Relaxed structures from a DFT study of the fcc Cu(111) / 7 atomic planes of bcc W(110) / fcc Cu(111) junction

They can include metastable forms and reference structures, such as a clean host or a free molecule. Learned potentials proposed many of the starting structures, and made any amorphous part.

The stack (Cu90W49), relaxed in r2SCAN under constraints:
139
Lattice="4.4134 0 0 -2.2067 11.2823 0 0 0 48" pbc="T T F"
Cu 2.846 0 6.5
Cu 0.639 1.254 6.5
Cu 2.846 2.507 6.5
Cu 0.639 3.761 6.5
Cu 2.846 5.014 6.5
Cu 0.639 6.268 6.5
Cu 2.846 7.522 6.5
Cu 0.639 8.775 6.5
Cu -1.567 10.029 6.5
Cu 1.394 0 8.565
Cu 3.601 1.254 8.565
Cu 1.394 2.507 8.565
Cu 3.601 3.761 8.565
Cu 1.394 5.014 8.565
Cu -0.812 6.268 8.565
Cu 1.394 7.522 8.565
Cu -0.812 8.775 8.565
Cu 1.394 10.029 8.565
Cu 4.335 0.012 10.63
Cu 2.141 1.269 10.619
Cu -0.055 2.524 10.61
Cu 2.155 3.775 10.611
Cu -0.051 5.022 10.613
Cu 2.152 6.273 10.615
Cu -0.066 7.529 10.624
Cu 2.128 8.785 10.633
Cu -0.084 10.04 10.634
Cu 2.831 0.024 12.695
Cu 0.677 1.291 12.674
Cu 2.934 2.545 12.667
Cu 0.752 3.784 12.685
Cu 2.955 5.018 12.683
Cu 0.718 6.261 12.671
Cu 2.87 7.52 12.683
Cu 0.615 8.786 12.701
Cu -1.606 10.045 12.708
Cu 3.591 1.276 14.723
Cu 1.554 2.518 14.747
Cu -0.692 6.304 14.735
Cu 1.34 7.548 14.732
Cu 1.217 0.033 14.777
Cu -0.554 3.777 14.802
Cu 1.636 5.05 14.792
Cu -1.019 8.795 14.794
Cu 1.134 10.058 14.825
W 2.521 0.432 17.006
W 0.283 2.042 16.998
W 2.468 3.653 17.01
W 0.265 5.266 17.008
W 2.497 6.875 16.999
W 0.319 8.486 17.013
W -1.877 10.1 17.022
W 0.301 0.431 19.226
W 2.496 2.042 19.223
W 0.281 3.654 19.226
W 2.489 5.266 19.226
W 0.292 6.877 19.226
W 2.51 8.488 19.229
W 0.307 10.101 19.23
W 2.502 0.431 21.465
W 0.292 2.042 21.463
W 2.496 3.654 21.464
W 0.29 5.266 21.464
W 2.499 6.878 21.465
W 0.296 8.489 21.466
W -1.909 10.101 21.466
W 0.293 0.431 23.706
W 2.5 2.042 23.705
W 0.293 3.654 23.705
W 2.499 5.266 23.706
W 0.293 6.878 23.706
W 2.5 8.489 23.707
W 0.293 10.101 23.706
W 2.499 0.431 25.947
W 0.296 2.042 25.946
W 2.504 3.654 25.945
W 0.296 5.266 25.947
W 2.499 6.878 25.948
W 0.289 8.489 25.948
W -1.917 10.101 25.947
W 0.291 0.43 28.186
W 2.509 2.04 28.183
W 0.307 3.653 28.181
W 2.509 5.266 28.185
W 0.291 6.878 28.188
W 2.488 8.489 28.186
W 0.281 10.101 28.185
W 2.494 0.428 30.413
W 0.317 2.038 30.401
W 2.536 3.652 30.389
W 0.318 5.267 30.402
W 2.494 6.878 30.415
W 0.263 8.488 30.403
W -1.943 10.101 30.402
Cu 3.411 2.396 32.627
Cu 1.134 3.657 32.586
Cu 3.407 4.917 32.625
Cu 1.647 8.658 32.615
Cu -0.56 9.931 32.614
Cu 1.365 1.151 32.685
Cu 1.361 6.16 32.685
Cu -0.671 7.402 32.672
Cu 1.536 11.188 32.67
Cu 2.88 1.12 34.731
Cu 0.622 2.386 34.713
Cu 2.809 3.646 34.704
Cu 0.62 4.906 34.714
Cu 2.878 6.173 34.735
Cu 0.723 7.429 34.745
Cu -1.455 8.67 34.729
Cu 0.753 9.904 34.726
Cu -1.481 11.145 34.74
Cu -0.062 1.13 36.789
Cu 2.132 2.386 36.779
Cu -0.081 3.641 36.778
Cu 2.13 4.896 36.78
Cu -0.065 6.152 36.791
Cu 2.153 7.408 36.801
Cu -0.049 8.659 36.801
Cu 2.158 9.906 36.799
Cu -0.051 11.157 36.798
Cu 1.397 1.124 38.847
Cu 3.604 2.377 38.847
Cu 1.397 3.631 38.847
Cu -0.809 4.884 38.847
Cu 1.397 6.138 38.847
Cu -0.809 7.391 38.847
Cu 1.397 8.645 38.847
Cu -0.809 9.899 38.847
Cu 1.397 11.152 38.847
Cu 2.849 1.124 40.912
Cu 0.642 2.377 40.912
Cu 2.849 3.631 40.912
Cu 0.642 4.884 40.912
Cu 2.849 6.138 40.912
Cu 0.642 7.391 40.912
Cu -1.564 8.645 40.912
Cu 0.642 9.899 40.912
Cu -1.564 11.152 40.912

The stack (Cu88W49), relaxed in r2SCAN under constraints:
137
Lattice="4.4134 0 0 -2.2067 11.2823 0 0 0 48" pbc="T T F"
Cu 2.846 0 6.5
Cu 0.639 1.254 6.5
Cu 2.846 2.507 6.5
Cu 0.639 3.761 6.5
Cu 2.846 5.014 6.5
Cu 0.639 6.268 6.5
Cu 2.846 7.522 6.5
Cu 0.639 8.775 6.5
Cu -1.567 10.029 6.5
Cu 1.394 0 8.565
Cu 3.601 1.254 8.565
Cu 1.394 2.507 8.565
Cu 3.601 3.761 8.565
Cu 1.394 5.014 8.565
Cu -0.812 6.268 8.565
Cu 1.394 7.522 8.565
Cu -0.812 8.775 8.565
Cu 1.394 10.029 8.565
Cu 4.376 0.025 10.609
Cu 2.18 1.27 10.629
Cu -0.026 2.507 10.628
Cu 2.17 3.754 10.61
Cu -0.064 5.014 10.61
Cu 2.109 6.278 10.622
Cu -0.112 7.532 10.63
Cu 2.109 8.785 10.621
Cu -0.064 10.049 10.609
Cu 2.859 5.04 12.642
Cu -1.549 10.037 12.639
Cu 2.973 0.005 12.664
Cu 0.831 1.259 12.728
Cu 3.036 2.538 12.726
Cu 0.761 3.79 12.661
Cu 0.553 6.282 12.7
Cu 2.717 7.539 12.745
Cu 0.556 8.794 12.695
Cu 3.833 1.124 14.72
Cu 1.629 2.693 14.72
Cu -0.476 4.301 14.711
Cu 1.881 5.952 14.72
Cu -0.276 7.547 14.728
Cu 1.874 9.144 14.717
Cu -0.485 10.799 14.71
W 1.772 4.325 16.75
W -0.43 9.167 16.749
W 1.772 10.773 16.749
W 1.77 1.101 16.76
W -0.437 2.715 16.76
W -0.43 5.932 16.751
W 1.777 7.55 16.756
W 3.977 1.102 18.97
W 1.771 2.715 18.97
W -0.434 4.327 18.967
W 1.776 5.938 18.966
W -0.429 7.55 18.967
W 1.776 9.162 18.966
W -0.434 10.773 18.967
W 1.773 1.103 21.21
W -0.434 2.715 21.21
W 1.774 4.327 21.209
W -0.432 5.939 21.208
W 1.775 7.55 21.208
W -0.432 9.162 21.208
W 1.774 10.773 21.208
W 3.98 1.103 23.451
W 1.774 2.715 23.451
W -0.432 4.327 23.45
W 1.774 5.939 23.45
W -0.433 7.55 23.451
W 1.773 9.162 23.451
W -0.434 10.773 23.451
W 1.773 1.103 25.692
W -0.431 2.714 25.691
W 1.778 4.327 25.69
W -0.431 5.939 25.691
W 1.773 7.55 25.692
W -0.437 9.162 25.692
W 1.77 10.773 25.692
W 3.978 1.102 27.931
W 1.782 2.712 27.928
W -0.42 4.325 27.927
W 1.781 5.938 27.93
W -0.437 7.55 27.933
W 1.761 9.161 27.931
W -0.445 10.773 27.93
W -0.41 2.71 30.146
W 1.809 4.324 30.134
W -0.412 5.939 30.149
W -0.466 9.16 30.148
W 1.742 10.772 30.148
W 1.767 1.1 30.159
W 1.764 7.549 30.16
Cu 0.401 4.315 32.331
Cu 3.006 0.563 32.419
Cu 0.627 1.808 32.43
Cu 2.675 3.053 32.37
Cu 2.679 5.575 32.374
Cu 0.636 6.817 32.433
Cu -1.397 8.06 32.416
Cu 0.918 9.316 32.359
Cu -1.294 10.59 32.361
Cu 2.071 4.303 34.45
Cu -0.013 0.519 34.487
Cu 2.141 1.777 34.477
Cu -0.117 3.043 34.459
Cu -0.116 5.563 34.461
Cu 2.143 6.83 34.482
Cu -0.011 8.085 34.492
Cu 2.223 9.325 34.475
Cu 0.015 10.56 34.474
Cu 1.414 0.529 36.544
Cu 3.61 1.785 36.535
Cu 1.39 3.041 36.526
Cu -0.823 4.296 36.524
Cu 1.388 5.551 36.527
Cu -0.806 6.807 36.539
Cu 1.412 8.062 36.548
Cu -0.791 9.314 36.547
Cu 1.417 10.56 36.546
Cu 2.857 0.522 38.594
Cu 0.651 1.776 38.594
Cu 2.857 3.029 38.594
Cu 0.651 4.283 38.594
Cu 2.857 5.537 38.594
Cu 0.651 6.79 38.594
Cu -1.556 8.044 38.594
Cu 0.651 9.297 38.594
Cu -1.556 10.551 38.594
Cu 4.309 0.522 40.659
Cu 2.103 1.776 40.659
Cu -0.104 3.029 40.659
Cu 2.103 4.283 40.659
Cu -0.104 5.537 40.659
Cu 2.103 6.79 40.659
Cu -0.104 8.044 40.659
Cu 2.103 9.297 40.659
Cu -0.104 10.551 40.659

The stack (Cu90W49), relaxed in r2SCAN under constraints:
139
Lattice="4.4134 0 0 -2.2067 11.2823 0 0 0 48" pbc="T T F"
Cu 2.846 0 6.5
Cu 0.639 1.254 6.5
Cu 2.846 2.507 6.5
Cu 0.639 3.761 6.5
Cu 2.846 5.014 6.5
Cu 0.639 6.268 6.5
Cu 2.846 7.522 6.5
Cu 0.639 8.775 6.5
Cu -1.567 10.029 6.5
Cu 1.394 0 8.565
Cu 3.601 1.254 8.565
Cu 1.394 2.507 8.565
Cu 3.601 3.761 8.565
Cu 1.394 5.014 8.565
Cu -0.812 6.268 8.565
Cu 1.394 7.522 8.565
Cu -0.812 8.775 8.565
Cu 1.394 10.029 8.565
Cu 4.336 0.011 10.616
Cu 2.145 1.269 10.618
Cu -0.046 2.524 10.621
Cu 2.171 3.774 10.624
Cu -0.034 5.022 10.624
Cu 2.165 6.271 10.621
Cu -0.057 7.525 10.619
Cu 2.132 8.783 10.616
Cu -0.084 10.039 10.615
Cu 0.679 1.237 12.672
Cu 2.94 2.5 12.684
Cu 0.773 3.767 12.696
Cu 2.984 5.029 12.698
Cu 0.747 6.294 12.688
Cu 2.898 7.56 12.676
Cu 0.647 8.809 12.681
Cu -1.579 10.043 12.697
Cu 0.639 11.276 12.684
Cu 2.116 1.269 14.735
Cu 0.089 2.511 14.745
Cu -0.042 7.515 14.728
Cu 4.182 0.019 14.79
Cu 2.433 3.758 14.807
Cu 0.245 5.019 14.818
Cu 2.34 6.272 14.76
Cu 2.008 8.762 14.771
Cu -0.274 10.03 14.817
W 1.125 0.31 17.009
W 3.303 1.92 17.002
W 1.07 3.532 17.016
W 3.273 5.147 17.02
W 1.088 6.761 17.005
W -1.089 8.369 17.005
W 1.135 9.981 17.017
W 3.317 0.311 19.229
W 1.1 1.922 19.227
W 3.297 3.534 19.231
W 1.089 5.147 19.232
W -1.109 6.759 19.229
W 1.109 8.369 19.229
W -1.092 9.981 19.231
W 1.106 0.311 21.468
W 3.309 1.923 21.467
W 1.099 3.535 21.468
W 3.305 5.147 21.469
W 1.101 6.758 21.468
W -1.102 8.37 21.468
W 1.107 9.981 21.468
W 3.312 0.312 23.709
W 1.104 1.923 23.709
W 3.309 3.535 23.709
W 1.102 5.146 23.71
W -1.105 6.758 23.71
W 1.103 8.37 23.709
W -1.102 9.982 23.709
W 1.108 0.311 25.949
W 3.314 1.924 25.95
W 1.104 3.535 25.951
W 3.307 5.147 25.952
W 1.099 6.759 25.951
W -1.106 8.37 25.951
W 1.105 9.982 25.95
W 3.322 0.31 28.185
W 1.115 1.924 28.186
W 3.313 3.536 28.191
W 1.095 5.147 28.191
W -1.116 6.759 28.189
W 1.096 8.37 28.19
W -1.099 9.981 28.189
W 1.136 0.31 30.395
W 3.341 1.924 30.398
W 1.109 3.536 30.416
W 3.286 5.146 30.413
W 1.068 6.759 30.404
W -1.123 8.37 30.414
W 1.114 9.979 30.413
Cu 4.159 0.459 32.598
Cu 1.961 1.724 32.604
Cu 0.209 5.462 32.642
Cu 2.465 6.73 32.609
Cu -0.116 2.974 32.669
Cu 2.27 4.215 32.692
Cu 0.189 7.997 32.651
Cu 2.243 9.244 32.693
Cu -0.138 10.487 32.659
Cu 1.404 0.452 34.709
Cu 3.613 1.71 34.711
Cu 1.445 2.975 34.73
Cu -0.705 4.238 34.749
Cu 1.541 5.484 34.743
Cu -0.653 6.72 34.729
Cu 1.538 7.957 34.741
Cu -0.711 9.206 34.742
Cu 1.439 10.471 34.724
Cu 2.92 0.449 36.782
Cu 0.713 1.703 36.783
Cu 2.929 2.959 36.79
Cu 0.735 4.215 36.802
Cu 2.949 5.469 36.807
Cu 0.744 6.717 36.804
Cu -1.463 7.965 36.804
Cu 0.736 9.219 36.798
Cu -1.484 10.476 36.787
Cu -0.022 0.438 38.852
Cu 2.185 1.692 38.852
Cu -0.022 2.946 38.852
Cu 2.185 4.199 38.852
Cu -0.022 5.453 38.852
Cu 2.185 6.706 38.852
Cu -0.022 7.96 38.852
Cu 2.185 9.213 38.852
Cu -0.022 10.467 38.852
Cu 1.43 0.438 40.917
Cu 3.637 1.692 40.917
Cu 1.43 2.946 40.917
Cu -0.777 4.199 40.917
Cu 1.43 5.453 40.917
Cu -0.777 6.706 40.917
Cu 1.43 7.96 40.917
Cu -0.777 9.213 40.917
Cu 1.43 10.467 40.917

The stack (Cu89W49), relaxed in r2SCAN under constraints:
138
Lattice="4.4134 0 0 -2.2067 11.2823 0 0 0 48" pbc="T T F"
Cu 2.846 0 6.5
Cu 0.639 1.254 6.5
Cu 2.846 2.507 6.5
Cu 0.639 3.761 6.5
Cu 2.846 5.014 6.5
Cu 0.639 6.268 6.5
Cu 2.846 7.522 6.5
Cu 0.639 8.775 6.5
Cu -1.567 10.029 6.5
Cu 1.394 0 8.565
Cu 3.601 1.254 8.565
Cu 1.394 2.507 8.565
Cu 3.601 3.761 8.565
Cu 1.394 5.014 8.565
Cu -0.812 6.268 8.565
Cu 1.394 7.522 8.565
Cu -0.812 8.775 8.565
Cu 1.394 10.029 8.565
Cu 4.365 0.014 10.612
Cu 2.152 1.275 10.619
Cu -0.064 2.524 10.626
Cu 2.144 3.766 10.622
Cu -0.058 5.018 10.621
Cu 2.138 6.272 10.627
Cu -0.069 7.517 10.63
Cu 2.149 8.769 10.619
Cu -0.049 10.032 10.612
Cu 2.892 0.04 12.645
Cu -1.521 10.019 12.645
Cu 0.695 1.315 12.674
Cu 2.921 2.574 12.725
Cu 0.723 3.804 12.712
Cu 2.914 5.026 12.668
Cu 0.69 6.247 12.726
Cu 2.895 7.479 12.741
Cu 0.691 8.741 12.679
Cu 0.93 0.013 14.701
Cu 0.634 10.052 14.711
Cu 3.4 1.289 14.759
Cu 1.382 2.612 14.799
Cu -0.637 4.082 14.8
Cu 2.117 5.944 14.812
Cu 0.142 7.447 14.815
Cu 2.562 8.776 14.779
W 1.88 0.988 16.933
W -0.327 2.602 16.924
W 1.872 4.222 16.869
W -0.318 5.818 16.863
W 1.884 7.444 16.924
W -0.321 9.063 16.938
W 1.884 10.668 16.932
W 4.086 0.996 19.145
W 1.877 2.612 19.129
W -0.329 4.223 19.108
W 1.884 5.825 19.107
W -0.32 7.435 19.127
W 1.886 9.052 19.146
W -0.324 10.665 19.148
W 1.881 0.997 21.377
W -0.326 2.61 21.371
W 1.881 4.22 21.363
W -0.325 5.828 21.362
W 1.882 7.438 21.37
W -0.324 9.05 21.377
W 1.882 10.665 21.379
W 4.088 0.996 23.616
W 1.882 2.609 23.613
W -0.324 4.22 23.61
W 1.882 5.83 23.61
W -0.325 7.44 23.613
W 1.881 9.052 23.617
W -0.326 10.665 23.618
W 1.881 0.996 25.857
W -0.322 2.607 25.854
W 1.886 4.219 25.853
W -0.323 5.831 25.854
W 1.88 7.441 25.856
W -0.329 9.053 25.857
W 1.878 10.666 25.858
W 4.086 0.995 28.097
W 1.89 2.606 28.093
W -0.312 4.219 28.091
W 1.889 5.831 28.095
W -0.329 7.442 28.098
W 1.869 9.054 28.096
W -0.337 10.666 28.096
W 1.876 0.994 30.325
W -0.301 2.604 30.311
W 1.917 4.219 30.3
W -0.304 5.833 30.316
W 1.871 7.443 30.326
W -0.358 9.054 30.314
W 1.851 10.667 30.315
Cu 2.777 2.928 32.534
Cu 0.512 4.19 32.499
Cu 2.796 5.449 32.545
Cu 1.029 9.191 32.524
Cu -1.189 10.465 32.532
Cu 3.106 0.438 32.589
Cu 0.726 1.682 32.595
Cu 0.755 6.691 32.601
Cu -1.28 7.934 32.58
Cu 2.248 1.653 34.645
Cu -0.008 2.919 34.627
Cu 2.183 4.178 34.619
Cu -0.002 5.439 34.631
Cu 2.333 9.2 34.643
Cu 0.125 10.434 34.643
Cu 0.095 0.394 34.656
Cu 2.257 6.705 34.652
Cu 0.101 7.96 34.66
Cu 1.525 0.405 36.714
Cu 3.721 1.661 36.705
Cu 1.501 2.917 36.696
Cu -0.711 4.172 36.695
Cu 1.501 5.427 36.698
Cu -0.693 6.683 36.709
Cu 1.524 7.939 36.718
Cu -0.679 9.19 36.718
Cu 1.529 10.436 36.716
Cu 2.971 0.4 38.766
Cu 0.764 1.653 38.766
Cu 2.971 2.907 38.766
Cu 0.764 4.16 38.766
Cu 2.971 5.414 38.766
Cu 0.764 6.668 38.766
Cu -1.443 7.921 38.766
Cu 0.764 9.175 38.766
Cu -1.443 10.428 38.766
Cu 0.009 0.4 40.831
Cu 2.216 1.653 40.831
Cu 0.009 2.907 40.831
Cu 2.216 4.16 40.831
Cu 0.009 5.414 40.831
Cu 2.216 6.668 40.831
Cu 0.009 7.921 40.831
Cu 2.216 9.175 40.831
Cu 0.009 10.428 40.831

One of the parted halves (Cu45W49), relaxed in r2SCAN with the first 18 atoms held:
94
Lattice="4.4134 0 0 -2.2067 11.2823 0 0 0 48" pbc="T T F"
Cu 2.846 0 6.5
Cu 0.639 1.254 6.5
Cu 2.846 2.507 6.5
Cu 0.639 3.761 6.5
Cu 2.846 5.014 6.5
Cu 0.639 6.268 6.5
Cu 2.846 7.522 6.5
Cu 0.639 8.775 6.5
Cu -1.567 10.029 6.5
Cu 1.394 0 8.565
Cu 3.601 1.254 8.565
Cu 1.394 2.507 8.565
Cu 3.601 3.761 8.565
Cu 1.394 5.014 8.565
Cu -0.812 6.268 8.565
Cu 1.394 7.522 8.565
Cu -0.812 8.775 8.565
Cu 1.394 10.029 8.565
Cu 4.338 0.012 10.633
Cu 2.143 1.268 10.622
Cu -0.053 2.524 10.613
Cu 2.158 3.775 10.613
Cu -0.048 5.022 10.615
Cu 2.156 6.273 10.616
Cu -0.062 7.529 10.625
Cu 2.132 8.785 10.635
Cu -0.08 10.04 10.636
Cu 2.833 0.023 12.702
Cu 0.678 1.289 12.68
Cu 2.935 2.545 12.671
Cu 0.755 3.785 12.687
Cu 2.962 5.02 12.688
Cu 0.727 6.262 12.675
Cu 2.881 7.519 12.686
Cu 0.624 8.785 12.704
Cu -1.6 10.045 12.713
Cu 3.585 1.277 14.732
Cu 1.55 2.52 14.749
Cu -0.672 6.304 14.745
Cu 1.363 7.549 14.735
Cu 1.215 0.034 14.79
Cu -0.55 3.776 14.805
Cu 1.65 5.048 14.802
Cu -1 8.795 14.795
Cu 1.143 10.057 14.833
W 2.534 0.403 17.017
W 0.296 2.013 17.006
W 2.48 3.624 17.018
W 0.275 5.236 17.018
W 2.506 6.846 17.007
W 0.329 8.457 17.02
W -1.866 10.071 17.031
W 0.313 0.402 19.238
W 2.509 2.013 19.234
W 0.293 3.624 19.237
W 2.5 5.236 19.238
W 0.303 6.847 19.236
W 2.521 8.458 19.24
W 0.318 10.071 19.242
W 2.514 0.401 21.478
W 0.304 2.012 21.476
W 2.508 3.624 21.477
W 0.301 5.236 21.477
W 2.511 6.847 21.477
W 0.308 8.459 21.479
W -1.897 10.071 21.479
W 0.306 0.401 23.718
W 2.512 2.012 23.718
W 0.304 3.624 23.718
W 2.511 5.235 23.718
W 0.305 6.847 23.718
W 2.513 8.459 23.719
W 0.306 10.071 23.719
W 2.512 0.401 25.96
W 0.305 2.012 25.96
W 2.512 3.624 25.96
W 0.305 5.236 25.96
W 2.512 6.847 25.96
W 0.305 8.459 25.96
W -1.901 10.071 25.96
W 0.305 0.4 28.207
W 2.512 2.012 28.207
W 0.305 3.624 28.207
W 2.512 5.235 28.207
W 0.305 6.847 28.208
W 2.512 8.459 28.208
W 0.305 10.071 28.207
W 2.512 0.4 30.369
W 0.305 2.012 30.369
W 2.511 3.624 30.369
W 0.305 5.235 30.369
W 2.512 6.847 30.369
W 0.305 8.459 30.369
W -1.901 10.071 30.369

One of the parted halves (Cu45), relaxed in r2SCAN with the first 18 atoms held:
45
Lattice="4.4134 0 0 -2.2067 11.2823 0 0 0 48" pbc="T T F"
Cu 1.397 1.124 38.847
Cu 3.604 2.377 38.847
Cu 1.397 3.631 38.847
Cu -0.809 4.884 38.847
Cu 1.397 6.138 38.847
Cu -0.809 7.391 38.847
Cu 1.397 8.645 38.847
Cu -0.809 9.899 38.847
Cu 1.397 11.152 38.847
Cu 2.849 1.124 40.912
Cu 0.642 2.377 40.912
Cu 2.849 3.631 40.912
Cu 0.642 4.884 40.912
Cu 2.849 6.138 40.912
Cu 0.642 7.391 40.912
Cu -1.564 8.645 40.912
Cu 0.642 9.899 40.912
Cu -1.564 11.152 40.912
Cu 1.443 1.108 32.691
Cu 3.649 2.36 32.692
Cu 1.443 3.614 32.693
Cu -0.763 4.869 32.693
Cu 1.446 6.122 32.693
Cu -0.761 7.375 32.692
Cu 1.448 8.629 32.694
Cu -0.762 9.882 32.693
Cu 1.446 11.137 32.692
Cu 2.896 1.115 34.731
Cu 0.688 2.368 34.732
Cu 2.895 3.622 34.732
Cu 0.689 4.875 34.731
Cu 2.897 6.13 34.732
Cu 0.689 7.383 34.732
Cu -1.516 8.637 34.733
Cu 0.689 9.891 34.731
Cu -1.517 11.144 34.732
Cu -0.061 1.118 36.79
Cu 2.146 2.372 36.79
Cu -0.06 3.626 36.789
Cu 2.147 4.88 36.789
Cu -0.06 6.134 36.789
Cu 2.147 7.388 36.79
Cu -0.059 8.641 36.79
Cu 2.147 9.894 36.79
Cu -0.061 11.147 36.79
